Relaxed structures from a DFT study of interstitial H in amorphous In-Sn-Zn oxide (In:Sn:Zn = 1:1:1)

They can include metastable forms and reference structures, such as a clean host or a free molecule. Learned potentials proposed many of the starting structures, and made any amorphous part.

A periodic cell (HIn20O90Sn20Zn20, charge +1), relaxed in r2SCAN:
151
Lattice="12.3666 0 0 0 12.3666 0 0 0 12.3666" pbc="T T T"
O 1.04 7.117 0.143
Zn 0.842 9.174 0.147
O 5.58 9.975 0.072
O 1.984 10.936 0.138
O 2.67 2.214 0.175
O 3.123 5.273 0.2
O 0.535 4.165 0.385
O 9.703 0.15 0.648
In 4.332 3.501 0.571
O 5.914 4.833 0.588
O 4.311 7.766 0.594
O 8.896 9.197 0.689
O 11.598 10.047 0.884
Zn 9.127 5.231 0.989
Sn 7.95 1.038 1.238
O 10.773 6.586 1.215
Zn 7.254 9.962 1.204
O 0.557 0.734 1.272
Sn 2.69 6.815 1.414
O 4.112 11.778 1.375
O 6.035 2.012 1.517
O 10.333 3.881 1.603
Zn 6.047 6.704 1.747
Sn 1.524 2.478 1.836
O 2.25 8.725 1.93
In 4.396 9.522 1.919
Sn 2.144 11.824 1.996
Sn 11.979 5.159 2.068
O 7.191 11.765 2.133
Zn 6.743 3.788 2.168
In 10.334 8.713 2.191
In 11.325 11.883 2.152
O 7.71 5.504 2.258
Zn 5.34 0.415 2.414
O 3.208 3.512 2.402
O 6.287 8.77 2.54
O 1.477 5.809 2.741
O 4.143 6.403 2.827
O 8.428 1.826 3.002
O 0.157 3.359 3.007
O 0.725 10.977 3.109
O 2.449 1.091 3.16
In 10.339 2.767 3.31
O 10.121 10.605 3.255
O 12.043 8.306 3.511
O 3.273 10.457 3.506
Zn 9.006 6.011 3.637
O 8.857 7.905 3.575
O 5.567 3.848 3.736
O 11.03 0.866 3.774
Sn 3.196 4.908 3.808
Sn 1.507 9.201 3.76
O 10.965 5.471 3.864
In 7.965 12.312 4.225
O 5.731 0.292 4.348
Sn 7.189 8.707 4.433
O 6.314 6.897 4.634
Zn 5.19 2.15 4.652
Zn 11.197 10.039 4.774
Zn 11.213 7.151 4.919
O 2.447 7.75 4.92
O 8.368 4.729 4.951
Zn 4.533 11.084 4.954
Zn 2.278 1.163 5.088
O 1.959 3.959 5.05
Zn 0.088 4.374 5.09
O 8.027 10.42 5.081
Sn 6.368 5.002 5.186
O 5.36 9.365 5.179
O 10.922 3.05 5.399
O 4.295 5.354 5.512
In 4.425 7.53 5.479
O 0.718 9.694 5.621
Sn 10.936 0.912 5.769
O 8.806 1.141 5.763
H 7.365 2.559 5.892
O 10.406 8.588 5.852
O 3.802 2.117 5.977
O 6.492 2.983 6.06
O 0.645 0.838 6.165
O 12.321 6.09 6.179
O 3.226 11.891 6.185
O 10.718 11.315 6.302
In 9.595 4.211 6.498
In 1.322 7.819 6.707
O 7.643 8.362 6.72
Sn 9.129 9.773 6.772
In 1.444 11.122 6.93
In 2.764 3.752 6.984
O 6.78 5.495 7.191
In 4.272 0.711 7.636
O 0.603 3.681 7.616
O 2.217 5.856 7.609
Zn 8.574 1.137 7.745
O 4.704 7.563 7.669
O 10.723 1.253 7.818
O 2.43 9.372 7.825
O 8.304 11.34 7.806
O 8.44 3.203 7.909
Sn 6.413 3.678 8.064
O 10.403 5.147 8.141
O 4.504 4.3 8.165
Sn 0.033 5.526 8.205
Sn 6.699 7.372 8.167
O 5.331 11.307 8.209
In 0.45 1.714 8.283
Zn 4.342 9.647 8.314
O 2.696 1.961 8.388
O 5.889 1.786 8.517
O 0.253 7.515 8.483
O 10.2 9.637 8.512
In 10.742 11.61 8.579
O 0.533 11.901 8.621
Sn 3.689 5.941 8.978
Sn 7.05 11.174 9.399
O 7.99 6.682 9.491
Zn 11.539 8.702 9.486
O 6.415 9.032 9.498
O 8.136 0.744 9.639
In 9.298 4.271 9.717
Zn 2.031 8.791 9.721
O 7.073 3.819 10.005
O 2.538 4.258 10.063
O 5.291 6.528 10.071
O 2.549 6.982 10.222
O 12.149 5.371 10.346
O 3.836 9.538 10.343
O 2.929 0.162 10.38
O 0.754 1.825 10.434
Sn 6.524 1.757 10.519
Sn 2.799 2.213 10.458
O 10.42 2.764 10.491
O 0.577 9.706 10.552
O 8.349 10.382 10.713
O 11.026 11.987 10.651
In 0.891 11.86 10.808
In 8.422 8.27 10.898
O 5.962 12.208 10.851
Zn 9.658 1.111 11.048
O 4.758 2.585 11.02
O 10.477 8.262 11.015
In 6.855 5.522 11.226
Sn 5.196 8.333 11.225
Sn 1.576 5.519 11.331
Zn 11.98 3.177 11.377
O 9.082 5.456 11.466
Zn 10.976 6.526 11.609
In 4.133 11.372 11.589
O 7.954 2.049 11.928
In 10.092 10.54 11.895
O 6.855 7.463 12.083

A periodic cell (HIn20O90Sn20Zn20, charge +1), relaxed in HSE06:
151
Lattice="12.3666 0 0 0 12.3666 0 0 0 12.3666" pbc="T T T"
O 1.071 7.162 0.138
Zn 0.818 9.183 0.125
O 5.565 9.967 0.082
O 2.624 2.291 0.18
O 3.093 5.297 0.2
O 1.972 10.918 0.15
O 0.475 4.267 0.329
In 4.29 3.562 0.545
O 9.713 0.138 0.65
O 5.904 4.837 0.557
O 4.32 7.761 0.596
O 8.899 9.206 0.686
O 11.579 10.049 0.873
Zn 9.139 5.213 0.969
O 10.777 6.574 1.2
Zn 7.249 9.957 1.21
O 0.594 0.715 1.308
Sn 7.968 1.024 1.25
Sn 2.687 6.828 1.411
O 4.104 11.78 1.369
O 6.094 2.006 1.54
O 10.331 3.874 1.635
Zn 6.049 6.707 1.726
Sn 1.574 2.428 1.895
In 4.4 9.507 1.927
Sn 11.978 5.154 2.046
O 2.291 8.714 1.976
Sn 2.157 11.787 2.006
O 7.197 11.761 2.129
Zn 6.712 3.806 2.151
O 7.714 5.5 2.23
In 10.328 8.723 2.195
In 11.345 11.866 2.158
Zn 5.357 0.409 2.396
O 3.234 3.506 2.424
O 6.285 8.768 2.547
O 1.475 5.807 2.722
O 4.134 6.384 2.808
O 8.507 1.74 3.012
O 0.183 3.353 2.958
O 0.742 10.951 3.106
O 2.477 1.055 3.176
O 10.148 10.598 3.25
In 10.387 2.723 3.296
O 12.05 8.321 3.516
O 3.286 10.461 3.503
Zn 9.004 5.994 3.623
O 8.853 7.899 3.566
O 11.115 0.857 3.787
O 5.609 3.847 3.758
Sn 3.175 4.93 3.801
O 10.989 5.48 3.849
Sn 1.516 9.193 3.776
In 7.947 12.312 4.237
O 5.735 0.302 4.344
Sn 7.195 8.701 4.43
Zn 5.189 2.161 4.668
O 6.32 6.903 4.655
Zn 11.204 10.032 4.783
Zn 11.219 7.166 4.92
O 2.465 7.764 4.94
O 1.951 3.996 5.049
O 8.362 4.761 4.985
Zn 4.543 11.083 4.955
Zn 2.285 1.133 5.108
Zn 0.075 4.408 5.073
O 8.035 10.414 5.062
Sn 6.365 5.012 5.201
O 5.371 9.358 5.171
O 10.92 3.045 5.385
O 4.295 5.365 5.485
In 4.439 7.533 5.494
O 0.739 9.691 5.633
Sn 10.946 0.904 5.77
O 8.828 1.124 5.76
O 10.381 8.598 5.848
H 7.349 2.577 5.922
O 3.788 2.127 5.988
O 6.482 2.995 6.086
O 0.646 0.833 6.18
O 12.324 6.102 6.185
O 3.233 11.894 6.199
O 10.715 11.321 6.302
In 9.586 4.174 6.495
In 1.345 7.812 6.72
O 7.642 8.377 6.729
Sn 9.121 9.787 6.768
In 1.468 11.106 6.94
In 2.756 3.767 6.977
O 6.755 5.498 7.205
In 4.271 0.728 7.64
O 0.623 3.689 7.635
O 2.223 5.859 7.62
Zn 8.579 1.115 7.74
O 4.713 7.559 7.669
O 10.741 1.243 7.814
O 2.442 9.37 7.829
O 8.266 11.327 7.79
O 8.423 3.199 7.911
Sn 6.401 3.687 8.078
O 10.405 5.101 8.13
O 4.492 4.309 8.162
Sn 0.023 5.531 8.193
Sn 6.691 7.389 8.156
O 5.317 11.332 8.217
In 0.47 1.715 8.271
Zn 4.358 9.648 8.342
O 2.705 1.959 8.409
O 5.862 1.81 8.538
O 0.239 7.516 8.458
O 10.201 9.666 8.495
In 10.788 11.608 8.566
O 0.559 11.904 8.615
Sn 3.675 5.922 9.001
Sn 7.039 11.18 9.39
O 7.957 6.716 9.493
Zn 11.522 8.697 9.47
O 6.38 9.048 9.486
O 8.104 0.736 9.624
In 9.295 4.232 9.706
Zn 2.032 8.793 9.721
O 7.06 3.815 10.008
O 2.547 4.268 10.096
O 5.261 6.532 10.09
O 2.529 6.978 10.209
O 12.154 5.403 10.305
O 2.905 0.177 10.445
O 0.752 1.832 10.416
O 3.831 9.538 10.365
Sn 6.504 1.745 10.524
Sn 2.785 2.221 10.469
O 10.405 2.757 10.513
O 0.569 9.715 10.529
O 11.028 11.972 10.64
O 8.337 10.383 10.699
In 0.892 11.847 10.804
O 5.942 12.199 10.835
In 8.41 8.29 10.889
Zn 9.642 1.095 11.034
O 10.452 8.25 10.992
O 4.74 2.557 11.054
In 6.854 5.537 11.201
Sn 5.19 8.335 11.229
Sn 1.55 5.545 11.331
Zn 11.99 3.179 11.358
O 9.066 5.426 11.438
Zn 10.938 6.511 11.587
In 4.131 11.366 11.597
O 7.939 1.989 11.92
In 10.074 10.554 11.898
O 6.855 7.472 12.06

A periodic cell (HIn20O90Sn20Zn20, charge +1), relaxed in r2SCAN:
151
Lattice="12.3666 0 0 0 12.3666 0 0 0 12.3666" pbc="T T T"
O 2.616 2.199 0.049
O 1.066 7.149 0.139
O 5.564 9.889 0.142
O 1.993 11.093 0.054
O 0.417 4.178 0.246
Zn 0.84 9.183 0.163
O 3.019 5.132 0.327
In 4.377 3.311 0.603
O 5.937 4.65 0.596
O 9.751 0.21 0.655
O 8.896 9.264 0.722
O 4.398 7.581 0.787
O 11.608 10.107 0.92
Zn 9.002 5.363 1.02
Sn 7.959 1.08 1.214
O 10.653 6.736 1.191
Zn 7.248 9.953 1.291
O 0.661 0.854 1.44
O 4.149 11.721 1.377
O 5.941 1.882 1.472
Sn 1.288 2.773 1.472
O 10.275 4.045 1.58
Sn 2.633 6.708 1.555
Zn 5.801 6.319 1.801
O 2.275 8.717 1.922
In 4.392 9.484 1.991
Sn 2.2 11.902 1.953
Sn 11.829 5.313 2.05
In 10.275 8.767 2.228
O 7.324 11.815 2.178
In 11.342 11.928 2.155
Zn 6.89 3.636 2.275
O 7.604 5.536 2.297
O 3.08 3.189 2.403
Zn 5.389 0.319 2.525
O 1.225 5.895 2.684
O 8.325 2.239 2.784
O 6.278 9.098 2.763
O 0.083 3.431 2.914
O 4.041 6.068 2.914
H 3.096 1.759 3.022
O 0.785 11.055 3.06
In 10.288 2.891 3.28
O 10.039 10.734 3.323
O 2.906 0.839 3.365
O 11.991 8.459 3.541
O 3.303 10.421 3.599
O 10.89 0.934 3.681
O 5.567 3.796 3.731
Zn 8.893 6.082 3.671
O 8.837 7.969 3.654
Sn 1.532 9.255 3.761
O 10.884 5.552 3.874
Sn 3.536 4.381 3.991
In 8.228 12.066 4.162
O 5.845 0.143 4.417
O 6.285 6.835 4.623
Sn 7.121 8.669 4.567
Zn 11.201 10.053 4.811
O 8.385 4.731 4.935
Zn 11.158 7.197 4.916
O 2.427 7.802 4.919
Zn 5.46 1.926 4.974
Zn 0.037 4.534 4.963
O 1.882 4.331 5.068
Zn 4.588 11.033 5.059
Zn 2.381 1.159 5.242
O 8.009 10.331 5.218
Sn 6.404 4.929 5.271
O 3.677 2.57 5.405
O 10.945 3.074 5.352
O 5.31 9.274 5.431
In 4.366 7.412 5.488
O 4.373 5.302 5.649
O 0.749 9.755 5.613
Sn 10.957 0.927 5.698
O 8.876 1.025 5.652
O 10.472 8.611 5.933
O 0.671 0.831 6.101
O 6.421 3.086 6.127
O 12.285 6.183 6.194
O 10.764 11.338 6.292
O 3.333 12.026 6.345
In 9.522 4.069 6.49
In 1.307 7.837 6.703
O 7.694 8.275 6.795
Sn 9.141 9.719 6.839
In 2.742 3.858 6.939
In 1.5 11.132 6.92
O 6.829 5.472 7.281
Zn 8.486 1.099 7.62
O 2.223 5.93 7.63
O 10.744 1.294 7.743
O 0.624 3.73 7.651
O 4.73 7.493 7.747
O 2.454 9.385 7.843
O 8.329 11.327 7.817
O 8.41 3.107 7.935
Sn 6.35 3.598 8.033
O 10.371 5.109 8.083
In 4.168 0.418 8.169
In 0.45 1.743 8.189
O 4.457 4.261 8.24
Sn 12.348 5.564 8.172
Sn 6.747 7.29 8.235
O 2.715 2.005 8.258
Zn 4.4 9.457 8.321
O 5.392 11.107 8.295
O 5.826 1.682 8.537
O 0.273 7.542 8.526
In 10.728 11.671 8.533
O 10.227 9.683 8.558
O 0.552 11.927 8.577
Sn 3.713 5.952 8.982
Sn 7.105 11.133 9.437
Zn 11.547 8.722 9.517
O 8.132 0.713 9.607
O 8.042 6.595 9.556
O 6.511 8.926 9.598
In 9.221 4.29 9.656
Zn 2.043 8.781 9.727
O 7.029 3.778 9.982
O 2.51 4.298 10.062
O 3.092 0.168 10.161
O 5.288 6.463 10.164
O 0.792 1.81 10.35
O 12.151 5.383 10.326
O 2.614 7.002 10.266
Sn 2.814 2.288 10.356
O 10.386 2.761 10.352
O 3.873 9.464 10.413
Sn 6.537 1.727 10.5
O 0.605 9.72 10.575
O 11.041 12.006 10.623
In 0.904 11.876 10.707
O 8.377 10.391 10.759
In 8.392 8.271 10.93
O 5.976 12.17 10.87
Zn 9.663 1.133 11.001
O 4.752 2.539 10.993
O 10.457 8.284 11.03
Zn 11.976 3.307 11.065
In 6.865 5.451 11.257
Sn 1.597 5.581 11.334
Sn 5.199 8.229 11.339
O 9.112 5.38 11.488
Zn 10.882 6.504 11.568
In 4.158 11.325 11.585
O 7.961 2.048 11.89
In 10.117 10.566 11.897
O 6.897 7.389 12.127

A periodic cell (HIn20O90Sn20Zn20, charge +1), relaxed in HSE06:
151
Lattice="12.3666 0 0 0 12.3666 0 0 0 12.3666" pbc="T T T"
O 2.616 2.224 0.047
O 1.98 11.117 0.042
O 1.097 7.158 0.132
O 0.42 4.179 0.247
Zn 0.816 9.184 0.155
O 5.544 9.885 0.156
O 3.007 5.134 0.337
In 4.379 3.316 0.594
O 5.933 4.649 0.561
O 9.756 0.207 0.662
O 8.895 9.287 0.726
O 4.401 7.577 0.795
O 11.588 10.113 0.913
Zn 9.008 5.339 1.002
Sn 7.977 1.085 1.223
O 10.654 6.731 1.179
Zn 7.238 9.952 1.303
O 4.131 11.722 1.374
O 0.673 0.883 1.451
O 5.962 1.896 1.488
Sn 1.302 2.797 1.472
O 10.291 4.048 1.595
Sn 2.629 6.706 1.557
Zn 5.78 6.271 1.789
Sn 2.192 11.925 1.93
O 2.294 8.702 1.95
In 4.381 9.48 2.001
Sn 11.82 5.324 2.051
In 10.261 8.782 2.234
O 7.338 11.836 2.187
In 11.35 11.924 2.158
Zn 6.893 3.621 2.297
O 7.606 5.509 2.282
O 3.087 3.191 2.406
Zn 5.396 0.318 2.514
O 1.204 5.918 2.667
O 8.367 2.243 2.77
O 6.261 9.146 2.788
O 0.097 3.452 2.908
O 4.027 6.039 2.902
H 3.087 1.753 3.021
O 0.805 11.045 3.024
In 10.331 2.869 3.264
O 10.042 10.75 3.322
O 2.894 0.838 3.357
O 11.994 8.489 3.539
O 8.811 7.972 3.628
O 3.311 10.407 3.614
O 10.958 0.938 3.685
Zn 8.882 6.079 3.661
O 5.575 3.811 3.754
Sn 1.544 9.264 3.768
O 10.883 5.573 3.868
Sn 3.547 4.373 3.998
In 8.214 12.044 4.171
O 5.841 0.153 4.416
O 6.278 6.843 4.634
Sn 7.114 8.667 4.564
Zn 11.201 10.056 4.816
Zn 0.049 4.549 4.944
Zn 11.181 7.211 4.915
O 2.438 7.821 4.942
Zn 5.462 1.938 4.988
O 8.371 4.783 4.984
O 1.897 4.341 5.068
Zn 4.594 11.028 5.063
Zn 2.389 1.149 5.242
O 8.013 10.313 5.215
O 10.928 3.075 5.344
Sn 6.397 4.945 5.295
O 3.671 2.579 5.407
O 5.321 9.266 5.446
In 4.37 7.421 5.508
O 8.891 1.002 5.631
O 4.374 5.317 5.642
O 0.764 9.759 5.615
Sn 10.965 0.926 5.695
O 10.442 8.617 5.913
O 0.671 0.84 6.108
O 6.413 3.106 6.143
O 12.291 6.181 6.201
O 10.768 11.349 6.286
O 3.331 12.026 6.367
In 9.522 4.071 6.489
In 1.321 7.826 6.715
O 7.694 8.279 6.809
Sn 9.133 9.715 6.841
In 2.743 3.869 6.94
In 1.518 11.116 6.926
O 6.801 5.48 7.303
Zn 8.494 1.09 7.608
O 2.229 5.928 7.64
O 10.76 1.283 7.737
O 0.641 3.732 7.671
O 4.732 7.487 7.761
O 8.316 11.309 7.812
O 8.406 3.11 7.925
O 2.455 9.376 7.851
Sn 6.344 3.603 8.043
O 10.38 5.076 8.095
In 4.164 0.421 8.186
In 0.471 1.737 8.172
O 4.453 4.271 8.24
Sn 12.347 5.557 8.171
Sn 6.74 7.303 8.234
O 2.725 2.008 8.269
O 5.385 11.119 8.306
Zn 4.406 9.455 8.355
O 5.807 1.697 8.543
O 0.256 7.527 8.511
O 10.246 9.694 8.53
In 10.758 11.664 8.512
O 0.567 11.923 8.567
Sn 3.713 5.949 8.989
Sn 7.1 11.133 9.428
Zn 11.538 8.716 9.513
O 8.108 0.705 9.587
O 8.015 6.618 9.558
O 6.489 8.936 9.592
In 9.221 4.246 9.654
Zn 2.044 8.773 9.734
O 7.027 3.768 9.98
O 2.521 4.291 10.085
O 3.095 0.169 10.167
O 5.263 6.47 10.187
O 0.802 1.798 10.331
O 12.168 5.378 10.323
O 2.597 6.984 10.252
Sn 2.814 2.286 10.36
O 10.385 2.755 10.383
O 3.872 9.453 10.437
Sn 6.525 1.711 10.492
O 0.603 9.719 10.567
O 11.037 11.986 10.606
O 8.377 10.387 10.739
In 0.902 11.868 10.692
In 8.379 8.284 10.915
O 5.967 12.158 10.855
Zn 9.654 1.116 10.985
O 4.75 2.511 11.003
Zn 12.001 3.301 11.043
O 10.432 8.269 11.013
In 6.861 5.463 11.232
Sn 1.601 5.579 11.34
Sn 5.197 8.227 11.357
O 9.091 5.356 11.463
Zn 10.854 6.49 11.552
In 4.156 11.32 11.585
O 7.944 1.993 11.879
In 10.098 10.579 11.901
O 6.901 7.399 12.106

A periodic cell (HIn20O90Sn20Zn20, charge -1), relaxed in r2SCAN:
151
Lattice="12.3666 0 0 0 12.3666 0 0 0 12.3666" pbc="T T T"
O 5.723 9.933 0.002
O 1.048 7.202 0.106
Zn 0.83 9.179 0.096
O 1.983 10.896 0.105
O 0.348 4.448 0.22
O 3.075 5.314 0.174
O 2.552 2.342 0.304
O 4.297 7.813 0.548
In 4.251 3.57 0.641
O 5.902 4.816 0.61
O 9.684 0.161 0.687
O 8.921 9.206 0.699
O 11.628 10.073 0.875
Zn 9.111 5.216 0.975
O 10.741 6.627 1.199
Zn 7.293 9.989 1.247
Sn 7.876 1 1.28
O 4.225 11.557 1.332
Sn 2.686 6.862 1.367
O 0.7 0.656 1.454
O 5.994 1.972 1.533
O 10.317 3.881 1.57
Zn 6.086 6.66 1.785
O 2.27 8.758 1.928
In 4.492 9.466 1.932
Sn 11.979 5.197 2.007
Sn 2.257 11.664 1.981
Sn 1.685 2.289 2.241
Zn 6.752 3.745 2.202
In 10.384 8.676 2.175
O 7.217 11.732 2.222
In 11.405 11.842 2.204
O 7.722 5.493 2.252
Zn 5.053 0.58 2.505
O 3.234 3.564 2.546
O 6.358 8.722 2.552
O 1.478 5.885 2.708
O 4.163 6.457 2.776
O 0.145 3.435 2.889
O 3.1 0.864 2.982
O 8.396 1.886 2.992
O 0.826 10.957 3.176
In 10.357 2.744 3.256
O 10.23 10.522 3.26
O 12.087 8.272 3.524
O 3.355 10.355 3.546
Zn 9.016 6 3.628
O 8.91 7.899 3.591
O 5.606 3.869 3.743
O 11.01 0.841 3.763
O 10.982 5.486 3.825
Sn 1.555 9.146 3.781
Sn 3.159 5.064 3.85
H 1.197 1.758 4.016
In 7.877 0.018 4.279
O 5.727 0.334 4.422
Sn 7.248 8.703 4.458
O 6.358 6.902 4.674
Zn 5.288 2.223 4.825
Zn 11.245 9.986 4.803
Zn 11.178 7.148 4.921
O 2.499 7.695 4.925
Zn 0.038 4.407 5.029
O 8.386 4.789 4.966
Zn 4.561 11.107 4.965
Zn 2.307 1.146 5.064
O 1.924 4.143 5.089
O 8.085 10.441 5.059
Sn 6.378 4.982 5.24
O 5.425 9.397 5.205
O 10.943 3.023 5.357
O 4.303 5.43 5.518
In 4.489 7.572 5.524
O 0.758 9.655 5.637
Sn 10.969 0.881 5.772
O 8.894 1.084 5.772
O 10.416 8.579 5.896
O 3.734 2.132 6.007
O 6.398 3.159 6.138
O 12.319 6.113 6.154
O 3.216 11.899 6.184
O 0.634 0.769 6.258
O 10.768 11.283 6.335
In 9.495 4.017 6.466
In 1.354 7.798 6.712
O 7.668 8.405 6.737
Sn 9.151 9.817 6.775
In 1.424 11.126 6.941
In 2.728 3.775 7
O 6.789 5.553 7.273
O 0.597 3.691 7.637
O 2.209 5.893 7.622
In 4.225 0.735 7.668
Zn 8.533 1.129 7.723
O 4.73 7.615 7.702
O 10.725 1.261 7.834
O 2.447 9.388 7.822
O 8.274 11.367 7.798
O 8.412 3.147 7.981
Sn 6.37 3.674 8.043
O 10.353 5.074 8.05
O 4.458 4.322 8.197
Sn 12.325 5.546 8.151
Sn 6.746 7.389 8.184
O 5.314 11.33 8.239
In 0.449 1.726 8.321
Zn 4.365 9.65 8.307
O 0.207 7.547 8.43
O 2.669 1.971 8.467
O 10.176 9.68 8.542
O 5.821 1.793 8.577
In 10.755 11.64 8.618
O 0.548 11.9 8.669
Sn 3.683 5.964 8.989
Sn 7.055 11.207 9.418
O 8.021 6.729 9.538
Zn 11.52 8.704 9.479
O 6.451 9.05 9.506
O 8.107 0.761 9.651
In 9.298 4.25 9.685
Zn 2.041 8.829 9.71
O 7.029 3.821 10.011
O 2.495 4.275 10.087
O 5.295 6.533 10.086
O 12.104 5.471 10.23
O 2.54 7.021 10.207
O 3.863 9.537 10.336
O 2.933 0.197 10.48
O 0.724 1.824 10.495
Sn 6.482 1.788 10.549
O 10.407 2.754 10.508
O 0.567 9.722 10.514
Sn 2.757 2.245 10.562
O 8.373 10.42 10.721
O 11.028 12.02 10.688
In 0.899 11.865 10.824
In 8.429 8.309 10.943
O 5.965 12.225 10.873
O 10.485 8.266 11.025
Zn 9.607 1.126 11.085
O 4.713 2.59 11.115
In 6.857 5.506 11.238
Sn 5.245 8.328 11.212
Sn 1.51 5.578 11.287
Zn 11.945 3.164 11.44
O 9.092 5.407 11.451
Zn 10.928 6.493 11.571
In 4.181 11.325 11.574
In 10.084 10.597 11.94
O 7.915 2.03 11.966
O 6.882 7.42 12.109

A periodic cell (HIn20O90Sn20Zn20, charge -1), relaxed in HSE06:
151
Lattice="12.3666 0 0 0 12.3666 0 0 0 12.3666" pbc="T T T"
O 1.071 7.225 0.089
Zn 0.799 9.189 0.082
O 1.954 10.894 0.119
O 0.289 4.511 0.19
O 3.046 5.339 0.175
O 2.509 2.391 0.294
In 4.201 3.618 0.597
O 5.876 4.818 0.572
O 4.296 7.811 0.555
O 9.684 0.151 0.679
O 8.918 9.211 0.696
O 11.598 10.075 0.869
Zn 9.118 5.201 0.959
O 10.741 6.621 1.209
Sn 7.894 0.994 1.297
Zn 7.28 9.985 1.25
O 4.215 11.534 1.319
Sn 2.671 6.871 1.372
O 0.714 0.656 1.479
O 6.053 1.968 1.577
O 10.307 3.884 1.62
Zn 6.085 6.681 1.753
In 4.479 9.459 1.934
Sn 11.972 5.192 2.013
O 2.288 8.748 1.961
Sn 2.261 11.66 1.977
Sn 1.708 2.28 2.246
Zn 6.681 3.783 2.177
O 7.711 5.491 2.223
In 10.373 8.685 2.182
O 7.211 11.73 2.21
In 11.425 11.829 2.212
Zn 5.075 0.56 2.488
O 3.249 3.565 2.53
O 6.341 8.728 2.561
O 1.474 5.875 2.696
O 4.147 6.443 2.766
O 3.113 0.858 2.947
O 0.162 3.425 2.855
O 8.488 1.777 3.017
O 0.841 10.947 3.164
In 10.406 2.701 3.255
O 10.24 10.527 3.255
O 12.091 8.298 3.533
O 3.36 10.362 3.545
Zn 9.007 5.986 3.613
O 8.893 7.895 3.579
O 11.096 0.831 3.786
O 5.614 3.884 3.77
Sn 3.172 5.053 3.838
O 10.994 5.498 3.826
Sn 1.561 9.157 3.793
H 1.231 1.794 4.021
In 7.882 0.004 4.28
O 5.743 0.339 4.422
Sn 7.246 8.7 4.458
O 6.359 6.91 4.697
Zn 5.306 2.227 4.843
Zn 11.244 9.985 4.809
Zn 11.189 7.16 4.924
O 2.506 7.731 4.945
Zn 0.043 4.42 5.022
O 8.378 4.83 5.005
O 8.086 10.43 5.05
Zn 4.568 11.107 4.966
Zn 2.317 1.149 5.081
O 1.937 4.162 5.085
O 5.431 9.389 5.207
Sn 6.375 4.998 5.261
O 10.935 3.021 5.357
O 4.303 5.447 5.501
In 4.49 7.577 5.526
O 0.769 9.666 5.646
Sn 10.975 0.875 5.781
O 8.91 1.061 5.775
O 10.388 8.587 5.887
O 3.74 2.146 6.023
O 6.396 3.185 6.159
O 12.324 6.116 6.16
O 3.225 11.913 6.19
O 0.634 0.764 6.267
O 10.759 11.288 6.335
In 9.49 4.01 6.465
In 1.362 7.803 6.718
O 7.668 8.417 6.749
Sn 9.145 9.827 6.775
In 1.451 11.123 6.941
In 2.733 3.79 6.998
O 6.77 5.565 7.297
O 0.624 3.694 7.646
O 2.215 5.898 7.62
In 4.233 0.751 7.668
Zn 8.539 1.115 7.723
O 4.731 7.595 7.703
O 10.747 1.246 7.838
O 2.459 9.389 7.824
O 8.24 11.349 7.788
O 8.409 3.152 7.981
Sn 6.366 3.686 8.057
O 10.367 5.038 8.054
Sn 12.329 5.545 8.141
O 4.453 4.336 8.202
Sn 6.742 7.411 8.181
O 5.302 11.355 8.245
In 0.473 1.721 8.304
Zn 4.375 9.659 8.344
O 0.199 7.543 8.409
O 2.681 1.957 8.481
O 10.186 9.7 8.524
O 5.807 1.817 8.589
In 10.803 11.632 8.607
O 0.575 11.897 8.662
Sn 3.695 5.989 8.965
Sn 7.047 11.2 9.41
Zn 11.503 8.69 9.471
O 6.392 9.07 9.481
O 8.086 0.749 9.641
O 7.988 6.769 9.55
In 9.306 4.215 9.683
Zn 2.035 8.826 9.707
O 7.022 3.815 10.014
O 2.498 4.26 10.118
O 5.273 6.543 10.105
O 12.127 5.481 10.201
O 2.533 7.009 10.18
O 3.847 9.532 10.363
O 2.914 0.199 10.531
O 0.724 1.813 10.472
Sn 6.47 1.773 10.548
O 10.397 2.752 10.547
O 0.558 9.724 10.498
Sn 2.747 2.239 10.564
O 8.362 10.394 10.703
O 11.028 12 10.677
In 0.898 11.85 10.818
O 5.953 12.213 10.851
O 10.477 8.23 11.014
In 8.435 8.304 10.968
Zn 9.595 1.113 11.075
O 4.701 2.55 11.141
In 6.854 5.516 11.214
Sn 5.237 8.328 11.217
Sn 1.509 5.592 11.272
Zn 11.976 3.152 11.425
O 9.075 5.388 11.429
Zn 10.935 6.468 11.576
In 4.184 11.318 11.572
In 10.059 10.615 11.945
O 7.894 1.978 11.962
O 6.874 7.419 12.1
O 5.715 9.923 12.364
